Relaxed surfaces of Ga3Ir8Al6Pd3CdHg3 (P4mm)

Miller indices refer to the conventional cell with roughly a = 4.2 Å, c = 41.0 Å. A slab's termination, or an adsorbate's site, needn't be the most stable one. Unless it was free, the lattice is the bulk crystal's, which may come from another functional.

A (100) slab (36 Al, 6 Cd, 18 Ga, 18 Hg, 48 Ir and 18 Pd atoms), relaxed in r2SCAN with the first 70 atoms held:
144
Lattice="4.2451 0 0 0 41.2823 0 0 0 27.1152" pbc="T T F"
Ga 0 0.076 11.435
Ir 2.123 1.684 11.435
Al 0 3.152 11.435
Ir 2.123 4.706 11.435
Al 0 6.164 11.435
Ir 2.123 7.686 11.435
Al 0 9.161 11.435
Ir 2.123 10.666 11.435
Ga 0 12.18 11.435
Ir 2.123 13.699 11.435
Al 0 15.196 11.435
Ir 2.123 16.682 11.435
Al 0 18.189 11.435
Ir 2.123 19.664 11.435
Al 0 21.193 11.435
Ir 2.123 22.653 11.435
Ga 0 24.267 11.435
Pd 2.123 25.686 11.435
Cd 0 27.728 11.435
Hg 0 31.176 11.435
Hg 0 34.675 11.435
Hg 0 38.17 11.435
Ga 2.123 0.076 13.558
Ir 0 1.692 13.558
Al 2.123 3.152 13.558
Ir 0 4.68 13.558
Al 2.123 6.164 13.558
Ir 0 7.671 13.558
Al 2.123 9.161 13.558
Ir 0 10.66 13.558
Ga 2.123 12.18 13.558
Ir 0 13.699 13.558
Al 2.123 15.196 13.558
Ir 0 16.684 13.558
Al 2.123 18.189 13.558
Ir 0 19.671 13.558
Al 2.123 21.193 13.558
Ir 0 22.674 13.558
Ga 2.123 24.267 13.558
Pd 0 25.756 13.558
Cd 2.123 27.728 13.558
Pd 0 29.444 13.558
Hg 2.123 31.176 13.558
Pd 0 32.933 13.558
Hg 2.123 34.675 13.558
Pd 0 36.416 13.558
Hg 2.123 38.17 13.558
Pd 0 40.032 13.558
Ga 0 0.076 15.68
Ir 2.123 1.684 15.68
Al 0 3.152 15.68
Ir 2.123 4.706 15.68
Al 0 6.164 15.68
Ir 2.123 7.686 15.68
Al 0 9.161 15.68
Ir 2.123 10.666 15.68
Ga 0 12.18 15.68
Ir 2.123 13.699 15.68
Al 0 15.196 15.68
Ir 2.123 16.682 15.68
Al 0 18.189 15.68
Ir 2.123 19.664 15.68
Al 0 21.193 15.68
Ir 2.123 22.653 15.68
Ga 0 24.267 15.68
Pd 2.123 25.686 15.68
Cd 0 27.728 15.68
Hg 0 31.176 15.68
Hg 0 34.675 15.68
Hg 0 38.17 15.68
Hg 0 29.949 6.55
Hg 0 36.611 6.581
Ga 0 0.803 6.692
Ga 0 12.187 6.827
Ga 0 23.83 6.807
Cd 0 27.069 6.85
Al 0 3.408 7.096
Al 0 6.249 7.098
Al 0 9.235 7.107
Al 0 15.141 7.102
Al 0 18.146 7.102
Al 0 21.068 7.083
Pd 2.123 25.355 7.155
Ir 2.123 1.877 7.263
Ir 2.123 4.777 7.332
Ir 2.123 7.723 7.307
Ir 2.123 10.714 7.282
Ir 2.123 13.66 7.281
Ir 2.123 16.65 7.3
Ir 2.123 19.622 7.319
Ir 2.123 22.515 7.292
Hg 2.123 31.198 9.023
Ga 2.123 0.197 9.134
Cd 2.123 27.612 9.149
Hg 2.123 34.665 9.054
Hg 2.123 38.237 9.127
Al 2.123 3.216 9.333
Al 2.123 6.219 9.309
Al 2.123 9.203 9.277
Ga 2.123 12.185 9.267
Al 2.123 15.168 9.274
Al 2.123 18.152 9.292
Al 2.123 21.136 9.32
Ga 2.123 24.129 9.274
Pd 0 25.68 9.324
Pd 0 29.417 9.271
Pd 0 32.93 9.336
Pd 0 36.444 9.315
Pd 0 40.093 9.31
Ir 0 1.718 9.384
Ir 0 4.713 9.391
Ir 0 7.693 9.376
Ir 0 10.668 9.386
Ir 0 13.699 9.385
Ir 0 16.672 9.374
Ir 0 19.646 9.383
Ir 0 22.643 9.394
Ir 0 1.725 17.69
Ir 0 4.679 17.691
Ir 0 7.67 17.694
Ir 0 10.691 17.697
Ir 0 13.672 17.698
Ir 0 16.69 17.696
Ir 0 19.695 17.692
Ir 0 22.675 17.689
Pd 0 25.633 17.733
Pd 0 29.379 17.792
Pd 0 32.918 17.771
Pd 0 36.46 17.802
Pd 0 40.139 17.819
Al 2.123 3.222 17.924
Al 2.123 6.169 17.924
Al 2.123 9.19 17.905
Al 2.123 15.17 17.906
Al 2.123 18.197 17.919
Al 2.123 21.17 17.917
Cd 2.123 27.583 17.908
Hg 2.123 38.3 17.992
Ga 2.123 0.371 18.059
Ga 2.123 12.182 18.132
Ga 2.123 24.045 18.086
Hg 2.123 31.136 18.077
Hg 2.123 34.679 18.061
Hg 0 36.586 20.535

A (119) slab (60 Al, 10 Cd, 30 Ga, 30 Hg, 80 Ir and 30 Pd atoms), relaxed in r2SCAN with the first 86 atoms held:
240
Lattice="6.0035 0 0 3.0017 49.3363 0 0 0 26.8005" pbc="T T F"
Pd 3.002 25.913 11.158
Al 4.503 39.646 11.177
Al 7.504 39.646 11.177
Ir 3.002 9.879 11.427
Ir 6.003 9.885 11.431
Hg 1.501 23.621 11.452
Hg 4.503 23.621 11.452
Ir 3.002 48.394 11.52
Ir 6.003 48.399 11.524
Ir 3.002 37.602 11.633
Ir 6.003 37.596 11.629
Pd 6.003 21.35 11.759
Al 1.501 7.823 11.876
Al 4.503 7.823 11.876
Ga 4.503 35.429 12.004
Ga 7.504 35.429 12.004
Al 4.503 46.318 11.955
Al 7.504 46.318 11.955
Cd 1.501 19.092 12.075
Cd 4.503 19.092 12.075
Pd 6.003 16.562 12.213
Ir 3.002 5.742 12.307
Ir 6.003 5.74 12.306
Pd 3.002 16.62 12.252
Ir 6.003 44.249 12.395
Ir 3.002 44.262 12.404
Pd 6.003 33.497 12.534
Al 1.501 3.675 12.748
Al 4.503 3.675 12.748
Ga 1.501 14.553 12.692
Ga 4.503 14.553 12.692
Hg 4.503 31.117 12.77
Hg 7.504 31.117 12.77
Al 4.503 42.166 12.826
Al 7.504 42.166 12.826
Ir 3.002 12.38 13.064
Ir 6.003 12.398 13.076
Pd 3.002 28.828 13.066
Ir 3.002 1.601 13.184
Ir 6.003 1.601 13.184
Ir 3.002 40.103 13.269
Ir 6.003 40.124 13.283
Hg 4.503 26.549 13.368
Hg 7.504 26.549 13.368
Al 1.501 10.337 13.521
Al 4.503 10.337 13.521
Ga 4.503 48.844 13.608
Ga 7.504 48.844 13.608
Pd 6.003 24.269 13.67
Al 4.503 38.003 13.689
Al 7.504 38.003 13.689
Ir 3.002 8.242 13.943
Ir 6.003 8.235 13.939
Hg 1.501 21.977 13.963
Hg 4.503 21.977 13.963
Ir 3.002 46.755 14.035
Ir 6.003 46.75 14.032
Ir 3.002 35.952 14.141
Ir 6.003 35.959 14.145
Pd 3.002 19.706 14.271
Al 1.501 6.179 14.387
Al 4.503 6.179 14.387
Ga 4.503 33.785 14.516
Ga 7.504 33.785 14.516
Al 4.503 44.674 14.467
Al 7.504 44.674 14.467
Cd 1.501 17.448 14.587
Cd 4.503 17.448 14.587
Pd 3.002 14.918 14.725
Ir 3.002 4.096 14.818
Ir 6.003 4.099 14.819
Pd 6.003 14.977 14.763
Ir 3.002 42.606 14.907
Ir 6.003 42.618 14.915
Pd 3.002 31.854 15.046
Ga 1.501 12.909 15.204
Ga 4.503 12.909 15.204
Al 1.501 2.031 15.26
Al 4.503 2.031 15.26
Hg 4.503 29.473 15.282
Hg 7.504 29.473 15.282
Al 4.503 40.523 15.338
Al 7.504 40.523 15.338
Ir 6.003 10.737 15.576
Ir 3.002 10.755 15.588
Pd 6.003 27.184 15.577
Pd 6.004 19.534 7.432
Hg 4.544 34.764 7.402
Hg 7.457 34.761 7.4
Ir 3.002 8.845 7.488
Ir 6.003 8.845 7.489
Ga 1.503 17.54 7.491
Ga 4.501 17.541 7.489
Pd 3.002 19.56 7.472
Pd 6.002 37.068 7.564
Ir 3.003 47.4 7.568
Ir 6.002 47.399 7.57
Al 1.501 6.844 7.674
Al 4.502 6.844 7.674
Al 4.499 45.404 7.748
Al 7.508 45.406 7.748
Pd 3 32.625 8.045
Hg 4.46 30.31 8.074
Hg 7.545 30.309 8.071
Ga 1.501 2.758 8.235
Ga 4.502 2.758 8.236
Ir 3.003 15.629 8.226
Ir 6.003 15.656 8.23
Ir 3.001 4.844 8.27
Ir 6.004 4.845 8.27
Al 1.492 13.561 8.434
Al 4.512 13.56 8.434
Ir 3.002 43.416 8.365
Ir 6.004 43.429 8.361
Pd 6.003 28.047 8.601
Al 4.517 41.359 8.554
Al 7.49 41.358 8.555
Hg 4.545 25.682 8.767
Hg 7.46 25.683 8.771
Ir 3.002 0.831 9.046
Ir 6.004 0.829 9.047
Ir 3.002 11.574 8.963
Ir 6.004 11.563 8.964
Pd 3.002 23.343 9.233
Ir 3.002 39.394 9.191
Ir 6.003 39.39 9.162
Al 1.503 9.508 9.32
Al 4.5 9.508 9.32
Cd 1.515 20.957 9.399
Cd 4.489 20.958 9.398
Ga 4.489 37.343 9.433
Ga 7.518 37.343 9.432
Al 4.503 48.077 9.392
Al 7.504 48.077 9.391
Pd 3.001 18.259 9.834
Ir 3.002 7.37 9.868
Ir 6.003 7.373 9.868
Pd 6.003 18.371 9.876
Pd 3.001 35.292 9.919
Ir 3.002 45.922 9.953
Ir 6.004 45.924 9.953
Al 1.5 5.286 10.22
Al 4.503 5.286 10.22
Ga 1.493 16.193 10.172
Ga 4.51 16.193 10.172
Hg 4.516 32.926 10.243
Hg 7.491 32.927 10.245
Al 4.504 43.831 10.31
Al 7.503 43.831 10.31
Pd 6.004 30.572 10.454
Ir 6.004 14.032 10.643
Ir 3.002 3.253 10.748
Ir 6.004 3.252 10.748
Ir 3.002 14.054 10.652
Hg 4.475 28.32 10.809
Hg 7.536 28.322 10.806
Ir 3.002 41.765 10.822
Ir 6.003 41.757 10.817
Al 1.504 11.972 10.949
Al 4.5 11.972 10.949
Ga 1.501 1.179 11.031
Ga 4.502 1.179 11.031
Ir 6.004 38.487 15.742
Ir 3.002 49.299 15.666
Ir 6.004 49.299 15.665
Ir 3.002 38.498 15.754
Hg 4.531 24.801 15.934
Hg 7.475 24.798 15.933
Al 1.501 8.682 16.031
Al 4.502 8.682 16.032
Ga 4.503 47.168 16.146
Ga 7.504 47.169 16.147
Al 4.499 36.374 16.209
Al 7.507 36.374 16.209
Pd 3.002 22.534 16.276
Ir 3.002 6.588 16.4
Ir 6.004 6.588 16.4
Hg 1.519 20.161 16.528
Hg 4.484 20.161 16.528
Ir 3.002 34.286 16.544
Ir 6.003 34.274 16.519
Ir 3.002 45.088 16.454
Ir 6.004 45.094 16.457
Al 1.501 4.529 16.879
Al 4.502 4.529 16.879
Pd 6.003 17.91 16.911
Ga 4.569 32.116 16.939
Ga 7.439 32.119 16.94
Al 4.504 43.073 16.965
Al 7.503 43.073 16.965
Cd 1.496 15.62 17.081
Cd 4.506 15.62 17.08
Pd 3.003 13.134 17.325
Ir 3.002 2.345 17.374
Ir 6.003 2.345 17.373
Pd 6.004 13.023 17.353
Ir 3.002 40.91 17.462
Ir 6.004 40.892 17.459
Pd 6.003 29.818 17.675
Al 1.5 0.271 17.875
Al 4.504 0.27 17.875
Ga 1.519 11.04 17.93
Ga 4.485 11.039 17.926
Al 4.487 38.812 17.949
Al 7.52 38.811 17.949
Ir 3.001 9.02 18.011
Ir 6.004 9.027 18.007
Hg 4.454 27.468 18.033
Hg 7.551 27.465 18.031
Pd 3.001 25.094 18.124
Ir 3.003 47.569 18.105
Ir 6.003 47.573 18.107
Ir 3.002 36.768 18.166
Ir 6.003 36.806 18.165
Hg 1.455 22.804 18.641
Hg 4.549 22.803 18.637
Al 1.496 7.085 18.675
Al 4.507 7.086 18.676
Al 4.537 34.787 18.724
Al 7.47 34.787 18.723
Ir 3.002 5.025 18.832
Ir 6.003 5.023 18.832
Pd 6.004 20.47 18.758
Ir 3.002 32.716 18.899
Ir 6.003 32.675 18.903
Ir 3.002 43.61 18.927
Ir 6.003 43.605 18.926
Ga 4.505 45.69 18.989
Ga 7.502 45.69 18.987
Al 1.502 3.132 19.28
Al 4.502 3.131 19.28
Pd 3.001 15.933 19.301
Hg 1.535 18.219 19.268
Hg 4.472 18.218 19.273
Ga 4.435 30.743 19.424
Ga 7.571 30.744 19.426
Al 4.501 41.701 19.356
Al 7.505 41.702 19.356
Cd 1.432 13.802 19.658
Cd 4.574 13.804 19.659

A (102) slab (36 Al, 6 Cd, 18 Ga, 18 Hg, 48 Ir and 18 Pd atoms), relaxed in r2SCAN with the first 82 atoms held:
144
Lattice="4.2451 0 0 0 42.1463 0 0 0 29.9482" pbc="T T F"
Al 0 20.331 11.444
Ir 2.123 0.367 11.672
Ga 2.123 11.075 11.707
Ir 2.123 21.761 11.738
Pd 0 32.258 11.73
Al 0 1.805 11.968
Ir 0 12.563 12.013
Ga 0 23.342 12.063
Hg 2.123 33.964 12.081
Ir 2.123 3.327 12.281
Al 2.123 14.029 12.315
Pd 2.123 24.732 12.349
Pd 0 35.67 12.431
Al 0 4.755 12.574
Ir 0 15.487 12.615
Cd 0 26.732 12.76
Hg 2.123 37.387 12.785
Ir 2.123 6.246 12.881
Al 2.123 16.961 12.918
Al 0 7.691 13.178
Ir 0 18.413 13.216
Pd 0 39.212 13.16
Ga 2.123 40.511 13.427
Ir 2.123 9.165 13.481
Al 2.123 19.904 13.523
Hg 0 30.109 13.455
Ga 0 10.647 13.786
Ir 0 21.354 13.821
Ir 0 42.093 13.753
Al 2.123 1.378 14.047
Ir 2.123 12.135 14.092
Ga 2.123 22.914 14.142
Hg 0 33.537 14.16
Ir 0 2.874 14.354
Al 0 13.602 14.394
Pd 0 24.373 14.442
Al 2.123 4.327 14.653
Ir 2.123 15.057 14.693
Cd 2.123 26.304 14.839
Hg 0 36.96 14.864
Ir 0 5.804 14.957
Al 0 16.533 14.997
Pd 0 27.985 15.185
Al 2.123 7.263 15.257
Ir 2.123 17.978 15.294
Hg 2.123 29.681 15.534
Ga 0 40.083 15.506
Ir 0 8.731 15.559
Al 0 19.476 15.602
Ir 2.123 41.658 15.83
Ga 2.123 10.22 15.865
Ir 2.123 20.906 15.896
Pd 0 31.403 15.888
Al 0 0.95 16.126
Ir 0 11.708 16.171
Ga 0 22.487 16.221
Hg 2.123 33.109 16.239
Ir 2.123 2.472 16.439
Al 2.123 13.174 16.473
Pd 2.123 23.877 16.507
Pd 0 34.815 16.59
Al 0 3.9 16.732
Ir 0 14.632 16.773
Cd 0 25.877 16.918
Hg 2.123 36.532 16.943
Ir 2.123 5.391 17.039
Al 2.123 16.106 17.076
Al 0 6.835 17.336
Pd 0 38.357 17.318
Ir 0 17.558 17.374
Ir 2.123 8.31 17.639
Hg 0 29.254 17.613
Ga 2.123 39.656 17.585
Al 2.123 19.049 17.681
Ga 0 9.792 17.944
Ir 0 41.238 17.911
Ir 0 20.499 17.979
Al 2.123 0.522 18.205
Ir 2.123 11.28 18.25
Ga 2.123 22.059 18.3
Hg 0 32.681 18.318
Ir 0 2.018 18.512
Ga 0 0.622 6.675
Ir 2.123 1.399 7.589
Al 0 2.957 7.804
Ir 2.123 4.262 8.276
Al 0 5.757 8.34
Ir 2.123 7.141 8.847
Al 0 8.654 8.946
Pd 0 40.218 9.103
Ga 2.123 41.568 9.087
Ga 0 11.594 9.305
Ir 2.123 10.06 9.443
Ir 0 0.884 9.647
Hg 0 34.597 9.785
Al 2.123 2.319 9.904
Ir 2.123 12.957 10.036
Al 0 14.464 10.125
Ir 0 3.772 10.28
Hg 0 37.788 10.32
Al 2.123 5.257 10.505
Ir 2.123 15.899 10.642
Al 0 17.409 10.718
Ir 0 6.677 10.869
Cd 2.123 27.258 10.892
Hg 2.123 30.692 10.987
Al 2.123 8.17 11.08
Pd 0 28.934 11.054
Ir 2.123 18.826 11.249
Ga 0 41.05 11.344
Ir 0 9.583 11.475
Al 0 12.706 18.592
Pd 0 23.497 18.616
Ir 2.123 14.197 18.793
Al 2.123 3.458 18.954
Ir 0 4.962 19.015
Cd 2.123 25.362 19.129
Al 0 15.626 19.169
Hg 0 36.131 19.218
Ir 2.123 17.1 19.374
Pd 0 27.071 19.421
Al 2.123 6.401 19.525
Ir 0 7.907 19.617
Al 0 18.539 19.738
Hg 2.123 28.781 19.903
Ir 2.123 20.009 19.967
Pd 0 30.528 20.052
Ir 0 10.807 20.23
Ga 2.123 9.265 20.346
Ga 0 21.445 20.38
Al 2.123 12.245 20.727
Pd 2.123 22.893 20.738
Ir 0 13.757 20.824
Hg 2.123 31.996 20.825
Pd 0 33.728 20.77
Al 2.123 15.178 21.327
Cd 0 24.658 21.311
Hg 2.123 35.301 21.304
Ir 0 16.661 21.4
Al 2.123 18.02 21.927
Ir 0 19.471 22
Hg 0 27.497 22.155
Ga 2.123 20.757 22.69
Pd 0 22.22 22.662
